Relaxed surfaces of Hf5ZrN4 (C2/m)

Miller indices refer to the conventional cell with roughly a = 13.8 Å, b = 3.2 Å, c = 6.5 Å, beta = 104.0°. A slab's termination, or an adsorbate's site, needn't be the most stable one. Unless it was free, the lattice is the bulk crystal's, which may come from another functional.

A (100) slab with HfN2Zr beyond the crystal's formula (11 Hf, 10 N and 3 Zr atoms), relaxed in r2SCAN:
24
Lattice="3.229 0 0 0 6.4797 0 0 0 28.4815" pbc="T T F"
N 0 3.248 7.54
N 0 6.417 7.479
Zr 1.614 1.597 7.632
Hf 1.614 4.837 7.738
Hf 0 0.057 9.787
N 1.614 1.587 9.778
Hf 0 3.139 9.865
Hf 1.614 1.521 12.032
Hf 1.614 4.89 11.959
N 0 6.445 12.002
Hf 0 3.19 14.241
N 1.614 4.786 14.19
Zr 0 6.43 14.241
N 1.614 1.594 14.292
Hf 1.614 4.859 16.45
Hf 1.614 1.489 16.522
N 0 6.415 16.48
Hf 0 3.241 18.617
N 1.614 4.793 18.704
Hf 0 6.323 18.695
Hf 1.614 1.543 20.743
Zr 1.614 4.783 20.849
N 0 3.132 20.942
N 0 6.443 21.003

A (100) slab with Hf2N2Zr2 beyond the crystal's formula (22 Hf, 18 N and 6 Zr atoms), relaxed in r2SCAN:
46
Lattice="3.229 0 0 0 12.9594 0 0 0 28.4815" pbc="T T F"
N 0 6.528 7.34
Hf 1.614 5.041 7.486
N 0 12.874 7.531
Zr 1.614 1.488 7.559
Zr 1.614 8.15 7.657
N 0 9.76 7.654
Hf 1.614 11.31 7.922
Hf 0 3.248 9.603
Hf 0 6.397 9.712
Hf 0 0.209 9.8
N 1.614 1.718 9.804
N 1.614 7.992 9.801
Hf 0 9.57 9.977
Hf 1.614 11.47 11.874
N 0 0.109 11.997
N 0 6.284 11.974
Hf 1.614 7.853 11.986
Hf 1.614 1.647 12.069
Hf 1.614 4.768 12.085
Hf 0 9.682 14.005
N 1.614 11.279 14.114
Zr 0 6.43 14.241
N 1.614 8.088 14.195
Zr 0 12.909 14.241
N 1.614 4.772 14.287
N 1.614 1.58 14.368
Hf 0 3.178 14.477
Hf 1.614 8.092 16.396
Hf 1.614 11.212 16.413
Hf 1.614 5.006 16.496
N 0 6.576 16.507
N 0 12.751 16.484
Hf 1.614 1.389 16.607
Hf 0 3.29 18.504
N 1.614 4.868 18.68
N 1.614 11.141 18.677
Hf 0 12.65 18.682
Hf 0 6.462 18.77
Hf 0 9.611 18.879
Hf 1.614 1.549 20.559
N 0 3.099 20.827
Zr 1.614 4.709 20.824
Zr 1.614 11.371 20.922
Hf 1.614 7.818 20.995
N 0 12.945 20.951
N 0 6.332 21.142

A (100) slab with Hf2Zr2 beyond the crystal's formula (22 Hf, 16 N and 6 Zr atoms), relaxed in r2SCAN:
44
Lattice="3.229 0 0 0 12.9594 0 0 0 28.4815" pbc="T T F"
N 0 0.028 7.337
Hf 1.614 11.53 7.501
Zr 1.614 1.639 7.648
N 0 3.289 7.609
Zr 1.614 8.134 7.566
Hf 1.614 4.708 7.896
Hf 0 9.728 9.596
Hf 0 6.67 9.742
Hf 0 12.889 9.717
N 1.614 1.504 9.802
N 1.614 8.21 9.825
Hf 0 3.113 9.965
Hf 1.614 4.991 11.894
Hf 1.614 1.398 11.989
N 0 6.578 11.975
Hf 1.614 8.101 12.039
N 0 12.775 11.968
Hf 1.614 11.264 12.091
Hf 0 3.207 14.044
N 1.614 4.802 14.126
N 1.614 1.61 14.199
Zr 0 6.43 14.241
Zr 0 12.909 14.241
N 1.614 11.249 14.282
N 1.614 8.057 14.355
Hf 0 9.652 14.437
Hf 1.614 1.595 16.391
Hf 1.614 4.759 16.443
N 0 0.084 16.514
N 0 6.281 16.506
Hf 1.614 11.462 16.493
Hf 1.614 7.869 16.588
Hf 0 9.747 18.516
N 1.614 4.65 18.656
Hf 0 6.189 18.739
N 1.614 11.355 18.68
Hf 0 12.93 18.764
Hf 0 3.132 18.885
Hf 1.614 8.152 20.586
Zr 1.614 11.22 20.834
Zr 1.614 4.726 20.915
N 0 9.571 20.872
Hf 1.614 1.329 20.981
N 0 12.832 21.144

A (100) slab (10 Hf, 8 N and 2 Zr atoms), relaxed in r2SCAN:
20
Lattice="3.229 0 0 0 6.4797 0 0 0 26.2532" pbc="T T F"
N 0 6.439 7.425
Hf 1.614 1.494 7.638
Hf 1.614 4.902 7.623
N 1.614 4.793 9.746
N 1.614 1.598 9.801
Hf 0 3.189 9.788
Zr 0 6.444 9.811
Hf 1.614 1.501 12.041
Hf 1.614 4.865 11.972
N 0 6.414 12.063
Hf 0 3.234 14.213
N 1.614 4.8 14.19
Hf 0 6.35 14.281
Zr 1.614 4.77 16.442
Hf 1.614 1.546 16.465
N 0 3.137 16.452
N 0 6.421 16.507
Hf 0 3.241 18.615
Hf 0 6.312 18.63
N 1.614 4.775 18.828

A (100) slab with Hf5N2Zr beyond the crystal's formula (20 Hf, 14 N and 4 Zr atoms), relaxed in r2SCAN:
38
Lattice="3.229 0 0 0 12.9594 0 0 0 26.2532" pbc="T T F"
N 0 12.92 7.42
Hf 1.614 4.77 7.643
Hf 1.614 11.403 7.642
Hf 1.614 1.48 7.664
Hf 1.614 8.103 7.659
Hf 0 3.201 9.762
N 1.614 4.788 9.786
Zr 0 6.44 9.757
N 1.614 8.08 9.837
Hf 0 9.655 9.752
N 1.614 11.28 9.781
Zr 0 12.929 9.802
N 1.614 1.596 9.854
Hf 1.614 4.866 11.971
N 0 6.402 12.015
Hf 1.614 7.968 12.035
Hf 1.614 11.348 11.969
Hf 1.614 1.5 12.058
N 0 12.893 12.06
Hf 0 3.247 14.218
N 1.614 4.812 14.238
Hf 0 9.714 14.195
N 1.614 11.281 14.193
Hf 0 6.349 14.282
Hf 0 12.826 14.284
N 0 3.135 16.416
N 0 9.618 16.399
Hf 1.614 1.56 16.501
Zr 1.614 4.774 16.497
N 0 6.427 16.467
Hf 1.614 8.014 16.492
Zr 1.614 11.245 16.451
N 0 12.893 16.472
Hf 0 3.111 18.594
Hf 0 6.445 18.61
Hf 0 9.735 18.59
Hf 0 12.771 18.611
N 1.614 11.254 18.833

A (100) slab with Hf5N2Zr beyond the crystal's formula (10 Hf, 6 N and 2 Zr atoms), relaxed in r2SCAN:
18
Lattice="3.229 0 0 0 6.4797 0 0 0 26.2532" pbc="T T F"
Hf 0 3.264 7.668
Hf 0 6.426 7.651
Zr 1.614 1.612 9.742
Hf 1.614 4.834 9.75
N 0 6.44 9.812
N 0 3.244 9.874
Hf 0 0.037 11.967
N 1.614 1.573 12.018
Hf 0 3.132 12.049
Hf 1.614 4.892 14.204
N 0 6.451 14.235
Hf 1.614 1.508 14.286
N 1.614 1.585 16.441
N 1.614 4.78 16.379
Hf 0 3.191 16.503
Zr 0 6.413 16.512
Hf 1.614 1.598 18.602
Hf 1.614 4.76 18.585

A (11-2) slab (20 Hf, 16 N and 4 Zr atoms), relaxed in RPBE:
40
Lattice="7.1618 0 0 3.0005 8.7314 0 0 0 22.0233" pbc="T T F"
N 1.514 4.35 7.438
N 4.406 5.872 7.39
N 7.114 0.088 7.504
N 7.228 7.347 7.474
Hf 3.645 3.812 7.579
Hf 6.561 5.194 7.623
Hf 5.012 0.665 7.655
Hf 7.908 2.246 7.71
Zr 9.391 6.537 7.677
Hf 5.057 7.933 7.656
N 5 0.721 9.827
N 7.864 2.199 9.826
Hf 4.425 5.825 9.832
Hf 7.257 7.264 9.841
N 5.117 8.03 9.812
Hf 2.867 1.429 9.931
Hf 5.666 2.935 9.895
Hf 1.511 4.376 9.889
N 2.262 6.545 9.876
Zr 10.137 8.723 9.924
Hf 5.007 0.747 12.092
Zr 7.9 2.184 12.1
N 8.613 4.362 12.147
Hf 9.364 6.531 12.134
Hf 5.209 7.972 12.128
N 2.874 1.455 12.196
N 5.758 2.877 12.211
Hf 3.618 3.643 12.182
Hf 6.451 5.082 12.191
N 3.011 8.708 12.197
Zr 8.646 4.37 14.346
Hf 10.128 8.661 14.313
Hf 2.862 1.511 14.369
Hf 5.818 2.974 14.367
Hf 4.314 5.713 14.401
Hf 7.23 7.095 14.444
N 0.76 2.088 14.52
N 3.647 3.56 14.549
N 6.469 5.035 14.633
N 9.361 6.557 14.586

A (11-2) slab with H added as an adsorbate (1 H, 20 Hf, 16 N and 4 Zr atoms), relaxed in RPBE with the first 20 atoms held:
41
Lattice="7.1618 0 0 3.0005 8.7314 0 0 0 22.0233" pbc="T T F"
N 4.406 5.872 6.14
N 1.514 4.35 6.188
N 7.228 7.347 6.224
N 7.114 0.088 6.254
Hf 3.645 3.812 6.329
Hf 5.012 0.665 6.405
Hf 6.561 5.194 6.373
Zr 9.391 6.537 6.427
Hf 5.057 7.933 6.406
Hf 7.908 2.246 6.46
N 5 0.721 8.577
N 7.864 2.199 8.576
Hf 5.666 2.935 8.645
Hf 1.511 4.376 8.639
Hf 4.425 5.825 8.582
N 2.262 6.545 8.626
Hf 7.257 7.264 8.591
N 5.117 8.03 8.562
Hf 2.867 1.429 8.681
Zr 10.137 8.723 8.674
Hf 5.002 0.753 10.845
Zr 7.905 2.186 10.851
Hf 3.612 3.637 10.937
N 8.608 4.37 10.915
Hf 6.435 5.076 10.927
Hf 9.357 6.532 10.878
Hf 5.219 7.968 10.882
N 3.005 8.703 10.946
N 2.869 1.45 10.966
N 5.756 2.873 10.958
Hf 10.129 8.662 13.04
Hf 5.826 2.984 13.1
Zr 8.641 4.374 13.105
Hf 4.298 5.705 13.132
Hf 2.904 1.452 13.157
N 0.766 2.075 13.269
N 3.651 3.544 13.3
N 9.334 6.569 13.318
Hf 7.174 7.154 13.264
N 6.463 5.05 13.367
H 3.585 0.021 14.436

A (11-2) slab with H added as an adsorbate (1 H, 20 Hf, 16 N and 4 Zr atoms), relaxed in RPBE with the first 20 atoms held:
41
Lattice="7.1618 0 0 3.0005 8.7314 0 0 0 22.0233" pbc="T T F"
N 4.406 5.872 6.14
N 1.514 4.35 6.188
N 7.228 7.347 6.224
N 7.114 0.088 6.254
Hf 3.645 3.812 6.329
Hf 5.012 0.665 6.405
Hf 6.561 5.194 6.373
Zr 9.391 6.537 6.427
Hf 5.057 7.933 6.406
Hf 7.908 2.246 6.46
N 5 0.721 8.577
N 7.864 2.199 8.576
Hf 5.666 2.935 8.645
Hf 1.511 4.376 8.639
Hf 4.425 5.825 8.582
N 2.262 6.545 8.626
Hf 7.257 7.264 8.591
N 5.117 8.03 8.562
Hf 2.867 1.429 8.681
Zr 10.137 8.723 8.674
Hf 5.006 0.739 10.845
N 2.872 1.45 10.947
Zr 7.896 2.186 10.851
Hf 3.615 3.637 10.933
N 8.613 4.369 10.899
Hf 6.446 5.082 10.941
Hf 9.378 6.531 10.883
Hf 5.196 7.97 10.872
N 3.008 8.702 10.944
N 5.753 2.874 10.958
H 5.035 8.093 13.047
Hf 2.866 1.51 13.112
Hf 5.821 2.963 13.114
Zr 8.635 4.364 13.101
Hf 10.101 8.674 13.062
Hf 4.297 5.683 13.168
Hf 7.236 7.091 13.195
N 0.754 2.08 13.287
N 3.647 3.552 13.31
N 9.358 6.539 13.338
N 6.463 5.031 13.385

A (11-2) slab with OH added as an adsorbate (1 H, 20 Hf, 16 N, 1 O and 4 Zr atoms), relaxed in RPBE with the first 20 atoms held:
42
Lattice="7.1618 0 0 3.0005 8.7314 0 0 0 22.0233" pbc="T T F"
N 4.406 5.872 6.14
N 1.514 4.35 6.188
N 7.228 7.347 6.224
N 7.114 0.088 6.254
Hf 3.645 3.812 6.329
Hf 5.012 0.665 6.405
Hf 6.561 5.194 6.373
Zr 9.391 6.537 6.427
Hf 5.057 7.933 6.406
Hf 7.908 2.246 6.46
N 5 0.721 8.577
N 7.864 2.199 8.576
Hf 5.666 2.935 8.645
Hf 1.511 4.376 8.639
Hf 4.425 5.825 8.582
N 2.262 6.545 8.626
Hf 7.257 7.264 8.591
N 5.117 8.03 8.562
Hf 2.867 1.429 8.681
Zr 10.137 8.723 8.674
Zr 7.904 2.187 10.848
Hf 4.996 0.751 10.85
Hf 3.614 3.637 10.937
N 8.606 4.368 10.908
Hf 6.433 5.072 10.921
Hf 9.361 6.527 10.872
Hf 5.226 7.975 10.904
N 3.004 8.706 10.945
N 2.868 1.459 10.96
N 5.754 2.866 10.955
Hf 10.132 8.665 13.031
Hf 5.833 2.991 13.1
Zr 8.644 4.375 13.097
Hf 4.294 5.703 13.102
Hf 2.901 1.458 13.179
N 0.783 2.093 13.253
N 3.647 3.544 13.3
N 9.325 6.571 13.306
Hf 7.177 7.149 13.294
N 6.468 5.06 13.364
O 3.584 0.015 14.718
H 4.381 0.406 15.13

A (11-2) slab (25 Hf, 20 N and 5 Zr atoms), relaxed in r2SCAN:
50
Lattice="7.0771 0 0 2.9793 8.6496 0 0 0 24.246" pbc="T T F"
N 1.492 4.295 7.426
N 4.369 5.797 7.396
N 7.03 0.073 7.479
N 7.154 7.271 7.478
Hf 4.958 0.657 7.639
Hf 3.6 3.752 7.574
Hf 6.491 5.129 7.612
Hf 7.809 2.22 7.684
Zr 9.29 6.458 7.674
Hf 5.007 7.852 7.654
N 4.927 0.703 9.824
Hf 5.613 2.869 9.826
Hf 1.501 4.32 9.841
Hf 4.387 5.762 9.796
Hf 7.194 7.201 9.814
N 5.084 7.929 9.815
Hf 2.809 1.405 9.851
N 7.768 2.174 9.852
N 2.245 6.458 9.893
Zr 10.035 8.641 9.859
Hf 4.968 0.75 12.036
Hf 5.135 7.942 12.044
N 2.848 1.428 12.115
Zr 7.797 2.146 12.123
N 5.669 2.865 12.131
N 8.501 4.323 12.102
Hf 9.287 6.471 12.123
N 2.995 8.62 12.144
Hf 3.549 3.543 12.21
Hf 6.361 5 12.202
Hf 2.905 1.424 14.42
N 0.749 2.119 14.394
Hf 5.709 2.888 14.395
N 3.59 3.59 14.422
Zr 8.539 4.301 14.387
N 6.413 5.013 14.431
Hf 4.303 5.741 14.432
N 9.252 6.484 14.353
Hf 7.109 7.18 14.45
Hf 9.995 8.622 14.405
Hf 7.786 2.073 16.562
Hf 3.559 3.636 16.607
Hf 6.49 5.09 16.592
Zr 9.284 6.485 16.572
Hf 5.006 7.813 16.634
Hf 4.918 0.541 16.672
N 1.487 4.22 16.767
N 4.343 5.671 16.768
N 7.127 7.146 16.85
N 10.005 8.648 16.82

A (100) slab (10 Hf, 8 N and 2 Zr atoms), relaxed in r2SCAN with the first 7 atoms held:
20
Lattice="3.229 0 0 0 6.4797 0 0 0 26.2258" pbc="T T F"
N 1.614 4.784 11.936
N 1.614 1.596 12.034
Hf 0 3.19 11.985
Zr 0 6.43 11.985
Hf 1.614 4.869 14.191
N 0 6.408 14.235
Hf 1.614 1.492 14.266
N 1.614 1.52 7.388
Hf 0 0.025 7.587
Hf 0 3.067 7.661
Hf 1.614 4.853 9.698
Hf 1.614 1.519 9.756
N 0 6.437 9.752
Hf 0 3.24 16.367
N 1.614 4.791 16.45
Hf 0 6.324 16.446
Hf 1.614 1.543 18.498
Zr 1.614 4.784 18.598
N 0 3.132 18.691
N 0 6.443 18.756

A (112) slab (25 Hf, 20 N and 5 Zr atoms), relaxed in r2SCAN:
50
Lattice="7.0771 0 0 0.0328 9.1482 0 0 0 25.165" pbc="T T F"
N 3.578 0.044 7.535
Hf 3.603 7.048 7.619
Hf 3.577 2.14 7.664
N 5.567 2.315 8.234
N 5.64 6.844 8.183
Hf 5.564 4.631 8.427
Zr 5.624 9.104 8.44
N 0.632 0.02 8.943
Hf 0.532 2.171 9.037
Hf 0.603 6.967 9.011
N 2.706 2.274 9.619
Hf 2.661 4.578 9.594
Hf 2.729 9.099 9.633
N 4.812 4.567 10.409
Hf 4.836 6.867 10.448
Zr 4.824 2.258 10.467
N 4.906 9.124 10.499
N 6.976 2.284 11.115
Hf 7.015 0 11.183
Hf 6.956 4.523 11.181
Hf 2.029 2.327 11.754
N 2.006 4.552 11.818
Hf 1.94 6.79 11.9
N 4.126 2.266 12.613
Zr 4.114 4.554 12.582
N 4.102 6.842 12.552
Hf 4.131 9.128 12.582
Hf 6.288 2.318 13.265
N 6.223 4.557 13.347
Hf 6.199 6.782 13.411
Hf 1.273 4.585 13.984
N 1.253 6.824 14.05
Hf 1.214 9.108 13.982
Hf 3.393 2.241 14.717
Zr 3.405 6.85 14.698
N 3.355 9.132 14.666
N 3.417 4.541 14.756
Hf 5.499 0.009 15.532
N 5.523 6.834 15.546
Hf 5.568 4.531 15.571
Hf 0.619 6.937 16.128
Hf 0.549 2.142 16.154
N 0.52 9.088 16.222
Zr 2.604 0.004 16.725
Hf 2.665 4.477 16.738
N 2.662 6.794 16.931
N 2.589 2.265 16.982
Hf 4.625 2.06 17.546
Hf 4.652 6.968 17.501
N 4.651 9.064 17.63

A (31-2) slab (25 Hf, 20 N and 5 Zr atoms), relaxed in r2SCAN:
50
Lattice="8.4116 0 0 3.4478 7.6845 0 0 0 25.2328" pbc="T T F"
N 7.556 4.943 7.526
Hf 8.726 3.195 7.627
Hf 6.452 6.708 7.666
N 7.15 1.891 8.193
N 4.656 5.762 8.282
Hf 8.385 0.072 8.449
Zr 5.921 3.823 8.464
Hf 5.353 0.909 8.959
N 4.103 2.7 8.988
Hf 3.012 4.583 9.09
Hf 8.388 5.392 9.583
N 7.085 7.33 9.639
Hf 2.415 1.534 9.693
N 0.579 0.377 10.458
Hf 7.788 2.34 10.465
N 6.583 4.248 10.504
Zr 5.352 6.167 10.486
Hf 4.776 3.096 11.199
N 3.544 4.985 11.188
Hf 10.675 6.855 11.211
Hf 4.228 0.084 11.783
N 3.007 1.935 11.854
Hf 1.809 3.805 11.966
Zr 1.242 0.784 12.616
N 8.362 2.683 12.604
Hf 7.172 4.626 12.616
N 5.982 6.57 12.629
Hf 4.124 5.448 13.267
Hf 6.668 1.484 13.45
N 11.338 7.318 13.379
Hf 3.669 2.398 14.022
N 2.389 4.268 14.045
Hf 9.568 6.157 14.034
Zr 8.992 3.086 14.747
N 7.761 5.005 14.729
N 1.906 1.192 14.774
Hf 6.556 6.913 14.768
Hf 0.07 0.035 15.54
N 7.259 1.923 15.594
Hf 5.957 3.861 15.649
Hf 2.921 4.67 16.143
N 10.241 6.553 16.245
Hf 5.543 0.66 16.274
Hf 2.511 1.497 16.784
Zr 8.423 5.43 16.769
N 9.688 3.491 16.951
N 7.194 7.362 17.04
Hf 7.892 2.545 17.567
Hf 5.618 6.058 17.606
N 6.788 4.31 17.707

A (201) slab (15 Hf, 12 N and 3 Zr atoms), relaxed in r2SCAN with the first 10 atoms held:
30
Lattice="3.229 0 0 1.6145 10.5253 0 0 0 26.6475" pbc="T T F"
Hf 1.614 9.897 11.619
N 3.229 3.218 11.993
Hf 3.229 7.24 12.287
N 1.614 0.532 12.632
Hf 1.614 4.48 12.968
N 1.614 8.428 13.305
Hf 3.229 1.719 13.65
N 3.229 5.741 13.944
Hf 3.229 9.588 14.318
Zr 1.614 6.981 15.028
Hf 1.614 4.853 7.571
Hf 3.229 2.231 8.159
N 1.614 8.88 8.318
N 3.229 6.015 8.461
Hf 3.229 10.045 8.738
N 1.614 3.419 9.156
Hf 1.614 7.221 9.439
N 3.229 0.782 9.865
Hf 3.229 4.565 10.213
Zr 1.614 2.001 10.917
Hf 3.229 4.36 15.753
N 3.229 8.214 16.097
Hf 1.614 1.686 16.392
N 1.614 5.551 16.785
Hf 1.614 9.497 17.165
N 3.229 2.897 17.444
Hf 3.229 6.77 17.734
N 1.614 0.127 18.13
Hf 1.614 4.054 18.423
Zr 3.229 1.396 19.008

A (001) slab (15 Hf, 12 N and 3 Zr atoms), relaxed in r2SCAN with the first 13 atoms held:
30
Lattice="3.229 0 0 1.6145 6.8905 0 0 0 32.773" pbc="T T F"
N 1.614 1.118 12.256
Hf 3.229 5.817 12.688
Hf 3.229 1.547 13.792
Hf 1.614 4.167 14.896
N 1.614 1.975 15.328
Hf 3.229 6.696 15.949
N 3.229 4.51 16.422
Zr 3.229 2.32 16.939
N 3.229 0.13 17.455
Hf 1.614 4.835 17.928
N 1.614 2.665 18.549
Hf 1.614 0.473 18.981
Hf 3.229 3.094 20.085
Hf 3.229 0.012 7.662
Hf 1.614 2.58 8.524
N 1.614 0.394 9.03
Hf 3.229 5.134 9.702
N 3.229 2.962 10.044
Zr 3.229 0.77 10.633
N 1.614 5.46 11.194
Hf 1.614 3.272 11.617
Hf 1.614 5.746 21.201
N 1.614 3.538 21.588
Hf 1.614 1.368 22.277
N 3.229 6.1 22.804
Zr 3.229 3.902 23.171
N 3.229 1.729 23.815
Hf 1.614 6.332 24.299
N 1.614 4.218 24.702
Hf 1.614 2.211 25.201

A (11-1) slab (20 Hf, 16 N and 4 Zr atoms), relaxed in r2SCAN with the first 17 atoms held:
40
Lattice="7.0771 0 0 2.2427 6.8835 0 0 0 26.0525" pbc="T T F"
Hf 6.486 4.045 10.857
N 4.358 4.679 11.121
Zr 2.226 5.354 11.368
N 7.171 6.028 11.615
Hf 5.043 6.663 11.879
N 0.688 0.548 12.08
Hf 5.631 1.145 12.362
Hf 1.473 2.549 12.805
Hf 4.393 3.954 13.248
N 2.259 4.551 13.53
Hf 7.223 5.319 13.73
N 5.095 5.954 13.994
Zr 2.963 6.628 14.242
N 5.665 0.419 14.489
Hf 3.537 1.054 14.753
N 1.424 1.822 14.954
Hf 6.367 2.42 15.236
Hf 2.792 1.607 7.656
N 0.811 2.207 7.76
Hf 5.837 2.79 8.089
N 3.651 3.47 8.153
Zr 1.505 4.091 8.64
N 6.439 4.764 8.711
Hf 4.289 5.341 9
N 2.193 6.141 9.203
Hf 7.165 6.701 9.424
Hf 0.768 1.244 9.853
Hf 3.654 2.655 10.398
N 1.504 3.296 10.682
Hf 2.143 3.825 15.642
Hf 5.1 5.28 16.193
N 2.971 5.858 16.434
Hf 7.943 6.667 16.676
N 3.581 0.338 16.892
Zr 1.448 1.118 17.046
Hf 4.271 2.372 17.446
N 6.361 1.688 17.472
N 2.142 3.028 17.923
Hf 7.101 3.619 17.957
Hf 2.909 4.88 18.312

A (40-1) slab (20 Hf, 16 N and 4 Zr atoms), relaxed in r2SCAN with the first 17 atoms held:
40
Lattice="3.229 0 0 1.6145 13.145 0 0 0 27.589" pbc="T T F"
Hf 1.614 12.567 11.403
N 3.229 3.337 11.594
Hf 3.229 7.267 11.977
N 3.229 11.22 12.149
Hf 1.614 1.99 12.448
N 1.614 5.906 12.746
Hf 1.614 9.858 12.919
N 3.229 0.644 13.301
Hf 3.229 4.558 13.492
Zr 3.229 12.347 14.097
Hf 1.614 6.99 14.701
N 1.614 10.905 14.892
Hf 3.229 1.69 15.275
N 3.229 5.642 15.448
Hf 3.229 9.558 15.746
N 1.614 0.329 16.044
Hf 1.614 4.281 16.217
Zr 1.614 10.302 7.609
Hf 3.229 5.041 8.216
N 3.229 8.881 8.269
Hf 3.229 12.782 8.659
N 1.614 3.66 8.789
Hf 1.614 7.618 9.073
N 1.614 11.491 9.443
Hf 3.229 2.345 9.614
N 3.229 6.191 9.988
Hf 3.229 10.125 10.215
Zr 1.614 4.789 10.831
N 1.614 8.203 16.588
Hf 1.614 12.131 16.731
Zr 3.229 6.76 17.356
Hf 1.614 1.297 18.127
N 1.614 5.382 18.205
Hf 1.614 9.121 18.581
N 1.614 13.061 18.786
Hf 3.229 3.94 19.164
Hf 3.229 11.658 19.263
N 3.229 7.824 19.43
N 1.614 2.776 19.5
Hf 1.614 6.49 20.011
